Relaxed structures from a DFT study of the aqueous cleavage of the Si-O bond of Si(OSiH3)3-OSiH3 (a cluster model of SiO2) by F⁻; 3 further explicit waters

They can include metastable forms and fragments. Learned potentials proposed many of the starting structures.

The reactants' complex (1 F, 18 H, 7 O and 5 Si atoms, charge -1, singlet), relaxed in B3LYP-D4 in a continuum of water:
31
pbc="F F F"
Si -0.311 0.137 2.943
O 0.035 0.482 1.356
Si -0.561 0.423 -0.151
O -0.995 -1.106 -0.481
Si -1.891 -1.982 -1.571
O -1.829 1.407 -0.315
Si -3.028 2.348 0.314
O 0.601 0.867 -1.192
Si 1.398 2.22 -1.732
F 2.995 -2.091 0.183
O 3.074 0.356 1.061
O 0.738 -2.888 1.213
O 1.959 -1.629 -2.164
H 0.917 -0.393 3.572
H -1.406 -0.857 3.005
H -0.727 1.389 3.614
H -3.331 -1.786 -1.284
H -1.519 -3.402 -1.4
H -1.584 -1.523 -2.945
H -2.958 2.304 1.794
H -2.841 3.736 -0.164
H -4.332 1.822 -0.149
H 0.545 2.918 -2.721
H 1.68 3.118 -0.588
H 2.654 1.768 -2.365
H 2.137 0.573 1.186
H 3.059 -0.583 0.726
H 0.084 -2.386 0.701
H 1.613 -2.595 0.836
H 2.375 -1.824 -1.28
H 1.448 -0.82 -2.001

The products' complex (1 F, 18 H, 7 O and 5 Si atoms, charge -1, singlet), relaxed in B3LYP-D4 in a continuum of water:
31
pbc="F F F"
Si -1.564 0.328 -2.055
O -0.514 -0.017 -0.845
Si 0.23 1.035 0.342
O 1.741 0.419 -0.01
Si 3.252 0.763 0.541
O -0.31 2.39 -0.474
Si -0.185 4.011 -0.234
O 0.224 -2.501 -0.51
Si 1.495 -2.868 0.481
F 0.949 2.08 1.568
O -3.091 -1.045 1.182
O -0.697 0.316 1.545
O -2.363 -3.378 -0.244
H -2.768 1.054 -1.579
H -2.001 -0.972 -2.627
H -0.932 1.117 -3.143
H 3.41 0.416 1.975
H 3.602 2.191 0.341
H 4.197 -0.064 -0.248
H 1.229 4.461 -0.236
H -0.831 4.435 1.033
H -0.89 4.665 -1.364
H 1.396 -2.174 1.789
H 2.798 -2.532 -0.143
H 1.43 -4.333 0.698
H -2.237 -0.567 1.28
H -2.866 -1.855 0.674
H -0.534 0.674 2.43
H -0.017 -1.536 -0.658
H -2.74 -3.37 -1.137
H -1.413 -3.142 -0.371

An intermediate (1 F, 18 H, 7 O and 5 Si atoms, charge -1, singlet), relaxed in B3LYP-D4 in a continuum of water:
31
pbc="F F F"
Si -2.615 0.371 -0.68
O -1.445 -0.276 0.296
Si 0.151 -0.685 -0.049
O 0.506 -2.044 -0.953
Si 0.779 -3.626 -0.601
O 1.376 0.246 0.59
Si 2.247 0.181 1.982
O 0.115 0.301 -1.51
Si 0.49 -0.086 -3.057
F 0.149 -1.664 1.401
O -0.267 3.098 1.964
O -1.598 0.748 2.872
O 0.386 2.918 -0.767
H -3.886 0.238 0.075
H -2.389 1.806 -0.962
H -2.738 -0.379 -1.952
H 1.066 -4.305 -1.889
H 1.949 -3.797 0.295
H -0.409 -4.266 0.015
H 3.037 -1.074 2.068
H 1.4 0.302 3.193
H 3.189 1.327 1.951
H 1.891 -0.561 -3.2
H 0.344 1.158 -3.858
H -0.419 -1.108 -3.631
H -0.063 2.972 1.01
H -0.719 2.276 2.25
H -1.565 0.252 2.025
H -0.961 0.296 3.445
H -0.29 3.402 -1.264
H 0.289 1.979 -1.06

A reactant or product on its own (12 H, 4 O and 5 Si atoms, singlet), relaxed in B3LYP-D4 in a continuum of water:
21
pbc="F F F"
Si -1.192 -1.717 2.276
O -0.596 -0.362 1.55
Si -0.119 0.371 0.189
O 1.457 0.733 0.298
Si 2.892 0.341 1.013
O -0.957 1.737 -0.004
Si -1.911 2.668 -0.976
O -0.377 -0.61 -1.075
Si 0.247 -1.41 -2.373
H -0.313 -2.06 3.416
H -2.563 -1.438 2.763
H -1.22 -2.835 1.303
H 3.979 0.722 0.084
H 2.938 -1.116 1.281
H 3.029 1.087 2.286
H -2.137 1.975 -2.267
H -3.203 2.896 -0.291
H -1.23 3.962 -1.209
H -0.202 -0.74 -3.615
H 1.728 -1.398 -2.302
H -0.251 -2.804 -2.345
